Relaxed structures: P63/mmc Be(0001) on Pn-3m SiC2N4(111)

16 cells of Be(0001) on 1 of SiC2N4(111), with [2-1-10] along [10-1]; the film is strained by +3.8% and +3.8% in the plane and −0.3% along its normal. The learned potential PET-MAD placed the film on the substrate, for up to three pairs of terminations. DFT then relaxed up to 6 Å on each side of the interface, with the rest of the substrate held and the rest of the film rigid, and the same atoms of each slab alone.

The strained slab of P63/mmc Be(0001) alone (Be96), relaxed in r2SCAN+rVV10:
96
Lattice="9.3895 0 0 -4.6948 8.1316 0 0 0 22.4" pbc="T T F"
Be -0.14 0.293 6.725
Be 2.207 0.293 6.725
Be 4.555 0.293 6.725
Be 6.902 0.293 6.725
Be -1.314 2.325 6.725
Be 1.034 2.325 6.725
Be 3.381 2.325 6.725
Be 5.728 2.325 6.725
Be -2.487 4.358 6.725
Be -0.14 4.358 6.725
Be 2.207 4.358 6.725
Be 4.555 4.358 6.725
Be -3.661 6.391 6.725
Be -1.314 6.391 6.725
Be 1.033 6.391 6.725
Be 3.381 6.391 6.725
Be 1.032 0.97 8.534
Be 3.379 0.97 8.534
Be 5.727 0.97 8.534
Be 8.074 0.97 8.534
Be -0.142 3.003 8.534
Be 2.206 3.003 8.534
Be 4.553 3.003 8.534
Be 6.9 3.003 8.534
Be -1.315 5.035 8.534
Be 1.032 5.035 8.534
Be 3.379 5.035 8.534
Be 5.727 5.035 8.534
Be -2.489 7.068 8.534
Be -0.142 7.068 8.534
Be 2.206 7.068 8.534
Be 4.553 7.068 8.534
Be -0.141 0.291 10.312
Be 2.206 0.291 10.312
Be 4.553 0.291 10.312
Be 6.901 0.291 10.312
Be -1.315 2.324 10.312
Be 1.032 2.324 10.312
Be 3.38 2.324 10.312
Be 5.727 2.324 10.312
Be -2.489 4.357 10.312
Be -0.141 4.357 10.312
Be 2.206 4.357 10.312
Be 4.553 4.357 10.312
Be -3.663 6.39 10.312
Be -1.315 6.39 10.312
Be 1.032 6.39 10.312
Be 3.38 6.39 10.312
Be 1.034 0.966 12.086
Be 3.381 0.966 12.086
Be 5.729 0.966 12.086
Be 8.076 0.966 12.086
Be -0.14 2.999 12.086
Be 2.207 2.999 12.086
Be 4.555 2.999 12.086
Be 6.902 2.999 12.086
Be -1.314 5.032 12.086
Be 1.034 5.032 12.086
Be 3.381 5.032 12.086
Be 5.728 5.032 12.086
Be -2.487 7.065 12.086
Be -0.14 7.065 12.086
Be 2.207 7.065 12.086
Be 4.555 7.065 12.086
Be -0.143 0.291 13.864
Be 2.204 0.291 13.864
Be 4.552 0.291 13.864
Be 6.899 0.291 13.864
Be -1.317 2.324 13.864
Be 1.031 2.324 13.864
Be 3.378 2.324 13.864
Be 5.726 2.324 13.864
Be -2.49 4.357 13.864
Be -0.143 4.357 13.864
Be 2.204 4.357 13.864
Be 4.552 4.357 13.864
Be -3.664 6.39 13.864
Be -1.317 6.39 13.864
Be 1.031 6.39 13.864
Be 3.378 6.39 13.864
Be 1.03 0.967 15.675
Be 3.378 0.967 15.675
Be 5.725 0.967 15.675
Be 8.072 0.967 15.675
Be -0.143 3 15.675
Be 2.204 3 15.675
Be 4.551 3 15.675
Be 6.899 3 15.675
Be -1.317 5.033 15.675
Be 1.03 5.033 15.675
Be 3.378 5.033 15.675
Be 5.725 5.033 15.675
Be -2.491 7.066 15.675
Be -0.144 7.066 15.675
Be 2.204 7.066 15.675
Be 4.551 7.066 15.675
